Relaxed structures from a DFT study of (3-dimethylaminopropyl)dimethylindium adsorbed on bare bixbyite In2O3(111)

They can include metastable forms and reference structures, such as a clean host or a free molecule. Learned potentials proposed many of the starting structures, and made any amorphous part.

A slab (C7H18In49NO72), relaxed in r2SCAN+rVV10 with the first 40 atoms held:
147
Lattice="14.3236 0 0 -7.1618 12.4046 0 0 0 29" pbc="T T F"
O -0.072 6.263 5
O 1.769 9.211 5
O -1.705 9.331 5
O 3.417 6.011 5.369
O -3.668 6.436 5.37
O 0.243 12.359 5.369
O 10.505 0.03 5.508
O 8.788 2.981 5.468
O 1.933 3.287 5.507
O 5.347 3.3 5.468
O 7.343 6.12 5.468
O 9.039 9.083 5.508
In -0.003 8.268 5.784
In 6.966 1.944 5.857
In 9.152 5.06 5.857
In 5.36 5.396 5.857
In -1.804 5.543 5.966
In 3.259 8.071 5.965
In -1.462 11.191 5.966
In 10.611 2.016 6.104
In 3.6 2.203 6.105
In 1.517 5.307 6.093
In 7.268 8.181 6.105
In -3.327 8.433 6.094
In 1.802 11.065 6.093
In 0.326 2.225 6.333
In -5.4 11.005 6.333
In 5.066 11.575 6.333
O 1.904 0.682 6.372
O 12.775 1.308 6.37
O 6.798 10.41 6.373
O 5.116 0.781 6.595
O 11.085 4.04 6.595
O 5.277 7.579 6.595
O -0.346 4.232 6.854
O 3.665 9.989 6.854
O -3.326 10.585 6.854
O 1.596 7.308 7.069
O -1.633 7.364 7.07
O 0.03 10.133 7.069
O 7.217 2.202 7.965
O 5.453 5.044 7.964
O 8.806 5.162 7.969
O 10.521 1.817 8.248
O 3.476 2.388 8.239
O 7.483 8.199 8.245
O 1.928 4.871 8.393
O -3.91 8.293 8.389
O 1.98 11.64 8.399
O 0.305 1.991 8.482
O -5.599 11.138 8.489
O 5.276 11.676 8.488
In 10.523 3.999 8.746
In 5.599 7.105 8.738
In 2.062 0.826 8.773
In 5.35 1.287 8.752
In 12.582 1.36 8.784
In 6.848 10.207 8.777
In 0 4.146 8.969
In 7.158 4.137 8.979
In -3.571 10.33 8.977
In 3.568 10.335 8.97
In 1.744 6.922 9.119
In -2.045 7.429 9.115
In 0.294 10.454 9.116
In 8.698 1.154 9.174
In 3.803 4.287 9.182
In 8.97 6.975 9.2
O -0.304 6.273 9.536
O 1.886 9.012 9.54
O -1.564 9.513 9.527
O -1.936 3.384 9.596
O 5.169 9.018 9.566
O -3.261 12.379 9.601
O 6.817 0.057 9.728
O 10.861 5.875 9.748
O 3.802 6.469 9.736
O 5.519 3.105 10.009
O 8.868 3.23 9.999
O 7.089 6.071 10.011
O 1.632 0.949 10.845
O 12.737 0.936 10.901
O 7.067 10.524 10.881
O 0.309 3.99 11.139
O -3.85 10.098 11.113
O 3.601 10.693 11.166
O 9.019 0.713 11.337
O 3.253 4.229 11.331
O 9.178 7.485 11.366
O 1.556 6.951 11.641
In -0.326 6.058 11.676
O -1.917 7.572 11.666
In 2.069 9.098 11.673
In 5.356 9.467 11.738
In -1.766 9.654 11.661
O 0.364 10.284 11.65
In -1.57 2.999 11.773
In -3.816 12.249 11.84
In 7.031 0.083 11.859
In 10.997 0.238 11.893
In 1.84 2.763 11.91
In 10.724 6.082 11.875
In 3.696 6.25 11.867
In 8.628 9.472 11.979
In -7.104 12.397 11.952
In 8.918 2.9 12.088
In 5.17 3.209 12.106
In 7.348 6.313 12.109
O 6.965 2.137 12.532
O -1.932 4.96 12.51
O 8.983 4.976 12.543
O 5.518 5.293 12.528
O 3.808 8.249 12.494
O -1.903 11.586 12.483
O 3.62 1.844 12.635
O 10.903 2.257 12.583
O 6.915 8.333 12.63
O -5.507 11.376 12.923
O 0.059 1.932 13.012
O 5.44 11.542 13.117
H 11.385 1.357 14.406
H -0.042 4.761 14.491
C 5.772 11.386 14.507
H 1.722 4.526 14.552
H 5.911 10.317 14.711
H 6.74 11.86 14.703
H 11.864 3.534 14.783
In 0.476 2.151 15.079
C 0.775 4.308 15.057
H -5.32 12.237 15.144
H 3.767 11.417 15.219
C 11.574 1.009 15.424
C 4.713 11.921 15.454
C 12.009 3.307 15.84
C 1.57 0.513 15.953
H 10.64 1.177 15.984
N 12.579 1.95 15.992
H 0.825 4.765 16.047
H -1.638 4.041 16.275
H 2.476 0.898 16.423
H 11.04 3.368 16.351
H 4.968 11.593 16.468
H -6.175 12.379 16.701
C 12.793 1.684 17.422
H 13.243 0.705 17.564
H -0.854 2.436 17.834
H 11.843 1.73 17.97

A slab (C7H18In49NO72), relaxed in r2SCAN+rVV10 with the first 40 atoms held:
147
Lattice="14.3236 0 0 -7.1618 12.4046 0 0 0 29" pbc="T T F"
O -0.072 6.263 5
O 1.769 9.211 5
O -1.705 9.331 5
O 3.417 6.011 5.369
O -3.668 6.436 5.37
O 0.243 12.359 5.369
O 10.505 0.03 5.508
O 8.788 2.981 5.468
O 1.933 3.287 5.507
O 5.347 3.3 5.468
O 7.343 6.12 5.468
O 9.039 9.083 5.508
In -0.003 8.268 5.784
In 6.966 1.944 5.857
In 9.152 5.06 5.857
In 5.36 5.396 5.857
In -1.804 5.543 5.966
In 3.259 8.071 5.965
In -1.462 11.191 5.966
In 10.611 2.016 6.104
In 3.6 2.203 6.105
In 1.517 5.307 6.093
In 7.268 8.181 6.105
In -3.327 8.433 6.094
In 1.802 11.065 6.093
In 0.326 2.225 6.333
In -5.4 11.005 6.333
In 5.066 11.575 6.333
O 1.904 0.682 6.372
O 12.775 1.308 6.37
O 6.798 10.41 6.373
O 5.116 0.781 6.595
O 11.085 4.04 6.595
O 5.277 7.579 6.595
O -0.346 4.232 6.854
O 3.665 9.989 6.854
O -3.326 10.585 6.854
O 1.596 7.308 7.069
O -1.633 7.364 7.07
O 0.03 10.133 7.069
O 7.221 2.205 7.963
O 5.445 5.041 7.968
O 8.804 5.154 7.967
O 10.517 1.817 8.243
O 3.477 2.385 8.241
O 7.482 8.204 8.249
O 1.929 4.87 8.39
O -3.911 8.296 8.391
O 1.978 11.64 8.397
O 0.306 1.984 8.486
O -5.596 11.134 8.492
O 5.278 11.673 8.483
In 5.361 1.297 8.739
In 5.593 7.104 8.739
In 2.058 0.828 8.767
In 12.575 1.366 8.79
In 10.533 3.993 8.754
In 6.848 10.216 8.783
In -0.004 4.143 8.979
In 7.157 4.135 8.98
In -3.569 10.325 8.966
In 3.569 10.339 8.972
In 1.745 6.919 9.116
In -2.043 7.431 9.117
In 0.293 10.455 9.116
In 8.702 1.157 9.174
In 3.791 4.278 9.2
In 8.971 6.964 9.182
O -0.3 6.288 9.524
O 1.885 9.011 9.54
O -1.575 9.525 9.536
O -1.933 3.381 9.612
O 5.182 9.023 9.579
O -3.243 12.374 9.562
O 6.815 0.058 9.725
O 10.858 5.878 9.735
O 3.799 6.462 9.747
O 5.516 3.103 10.011
O 8.868 3.233 10.006
O 7.086 6.071 10.004
O 1.671 0.889 10.86
O 12.697 0.915 10.872
O 7.082 10.556 10.911
O 0.336 4.02 11.12
O -3.876 10.15 11.132
O 3.592 10.686 11.167
O 9.018 0.709 11.322
O 9.184 7.476 11.345
O 3.246 4.198 11.367
O -1.928 7.578 11.646
In -0.325 6.047 11.659
O 1.554 6.956 11.656
In 2.073 9.093 11.674
In 5.348 9.476 11.74
In -1.758 9.649 11.671
O 0.364 10.282 11.657
In -3.756 12.287 11.738
In 7.047 0.087 11.854
In 10.986 0.244 11.906
In -1.536 2.975 11.851
In 10.729 6.065 11.865
In 3.683 6.233 11.875
In 8.62 9.444 11.918
In 0.025 0.051 11.963
In 1.803 2.737 11.992
In 8.941 2.893 12.101
In 5.169 3.202 12.11
In 7.347 6.29 12.094
O 6.973 2.138 12.53
O -1.931 4.966 12.483
O 8.982 4.978 12.537
O 5.518 5.29 12.534
O 3.817 8.239 12.498
O -1.896 11.592 12.472
O 3.64 1.809 12.639
O 10.899 2.236 12.616
O 6.925 8.325 12.63
O 0.058 1.944 12.936
O -5.554 11.326 13.035
O 5.405 11.541 13.096
H -3.546 9.178 14.373
H 6.146 9.541 14.444
C 5.639 11.621 14.506
H -2.457 10.556 14.614
H 6.59 12.137 14.689
H 7.654 8.387 14.891
C -3.306 10.015 15.036
H 4.868 12.244 14.975
H 1.052 1.434 15.126
C 5.669 10.238 15.138
In -4.973 11.402 15.074
H 4.65 9.867 15.274
C 1.626 0.904 15.889
H 9.107 8.287 15.903
C 8.044 8.521 15.9
H -3.029 9.612 16.011
H 2.522 1.478 16.127
N 7.856 9.913 16.353
C 6.408 10.224 16.469
H 7.527 7.828 16.577
H 1.022 0.803 16.792
H 6.328 11.201 16.957
H 5.965 9.486 17.152
H -4.807 9.806 17.645
C 8.456 10.054 17.689
H -5.979 11.081 18.037
H 7.969 9.381 18.406

A slab (C7H18In49NO72), relaxed in r2SCAN+rVV10 with the first 40 atoms held:
147
Lattice="14.3236 0 0 -7.1618 12.4046 0 0 0 29" pbc="T T F"
O -0.072 6.263 5
O 1.769 9.211 5
O -1.705 9.331 5
O 3.417 6.011 5.369
O -3.668 6.436 5.37
O 0.243 12.359 5.369
O 10.505 0.03 5.508
O 8.788 2.981 5.468
O 1.933 3.287 5.507
O 5.347 3.3 5.468
O 7.343 6.12 5.468
O 9.039 9.083 5.508
In -0.003 8.268 5.784
In 6.966 1.944 5.857
In 9.152 5.06 5.857
In 5.36 5.396 5.857
In -1.804 5.543 5.966
In 3.259 8.071 5.965
In -1.462 11.191 5.966
In 10.611 2.016 6.104
In 3.6 2.203 6.105
In 1.517 5.307 6.093
In 7.268 8.181 6.105
In -3.327 8.433 6.094
In 1.802 11.065 6.093
In 0.326 2.225 6.333
In -5.4 11.005 6.333
In 5.066 11.575 6.333
O 1.904 0.682 6.372
O 12.775 1.308 6.37
O 6.798 10.41 6.373
O 5.116 0.781 6.595
O 11.085 4.04 6.595
O 5.277 7.579 6.595
O -0.346 4.232 6.854
O 3.665 9.989 6.854
O -3.326 10.585 6.854
O 1.596 7.308 7.069
O -1.633 7.364 7.07
O 0.03 10.133 7.069
O 7.213 2.207 7.954
O 5.446 5.049 7.956
O 8.807 5.167 7.95
O 10.524 1.816 8.236
O 3.463 2.386 8.231
O 7.493 8.196 8.227
O 1.919 4.863 8.378
O -3.911 8.299 8.369
O 1.982 11.645 8.36
O 0.272 1.964 8.485
O -5.591 11.135 8.465
O 5.291 11.676 8.471
In 5.597 7.116 8.744
In 2.037 0.826 8.808
In 5.345 1.291 8.752
In 10.533 3.985 8.755
In 6.856 10.207 8.791
In 12.546 1.321 8.94
In -0.015 4.117 8.982
In 7.156 4.142 8.964
In -3.572 10.339 8.969
In 3.583 10.361 8.988
In 1.732 6.914 9.12
In -2.046 7.445 9.12
In 0.314 10.459 9.115
In 8.713 1.156 9.17
In 3.783 4.28 9.189
In 8.978 6.974 9.181
O -0.315 6.271 9.484
O 1.894 9.001 9.489
O -1.563 9.533 9.475
O -1.942 3.367 9.627
O 5.186 9.021 9.56
O -3.265 12.384 9.577
O 6.807 0.053 9.689
O 10.861 5.877 9.711
O 3.797 6.452 9.712
O 5.503 3.119 9.984
O 8.859 3.268 9.97
O 7.093 6.078 9.982
O 7.132 10.534 10.843
O 1.621 0.913 10.859
O 12.586 0.864 11.019
O 0.325 4.03 11.105
O -3.824 10.099 11.09
O 3.569 10.681 11.122
O 9.013 0.756 11.253
O 9.207 7.496 11.329
O 3.227 4.223 11.352
In -0.328 6.045 11.619
O 1.544 6.975 11.585
O -1.906 7.597 11.576
In 2.118 9.126 11.623
In -1.743 9.679 11.607
O 0.379 10.276 11.559
In 7.08 0.102 11.824
In 10.722 6.065 11.841
In 3.692 6.245 11.839
In 5.373 9.557 11.78
In -3.82 12.252 11.831
In -1.57 2.949 11.89
In 8.634 9.487 11.936
In 1.785 2.73 11.977
In 0.005 0.006 12.081
In 8.942 2.895 12.065
In 5.16 3.209 12.085
In 7.351 6.318 12.075
In 10.885 0.156 12.281
O -1.863 11.605 12.428
O 6.963 2.165 12.484
O -1.93 5 12.462
O 8.964 4.997 12.491
O 5.521 5.294 12.485
O 3.83 8.224 12.451
O 3.646 1.836 12.585
O 10.864 2.351 12.614
O 6.932 8.312 12.59
O 0.057 1.986 12.943
O -5.454 11.352 12.925
O 5.606 11.286 13.08
C 2.586 11.976 14.098
H 1.561 12.365 14.057
H 2.531 10.893 14.238
H 7.901 8.695 14.703
H 3.967 8.911 14.818
H -5.437 10.166 14.822
H 10.192 0.015 14.993
In 5.5 11.143 15.194
H 12.269 1.414 15.298
H 6.057 7.848 15.255
C 8.391 9.381 15.396
H -0.337 1.086 15.491
C 4.505 9.278 15.693
C 12.991 0.774 15.808
H 9.129 8.829 15.997
C 5.581 8.288 16.137
N 7.383 9.996 16.269
H 3.779 9.457 16.492
H -5.738 11.679 16.607
H 5.156 7.453 16.705
H 12.887 0.908 16.885
C 6.636 8.957 17.012
C -6.274 10.926 17.185
H 7.346 8.228 17.427
H -5.56 10.398 17.831
H 7.309 11.427 17.81
H 6.14 9.452 17.853
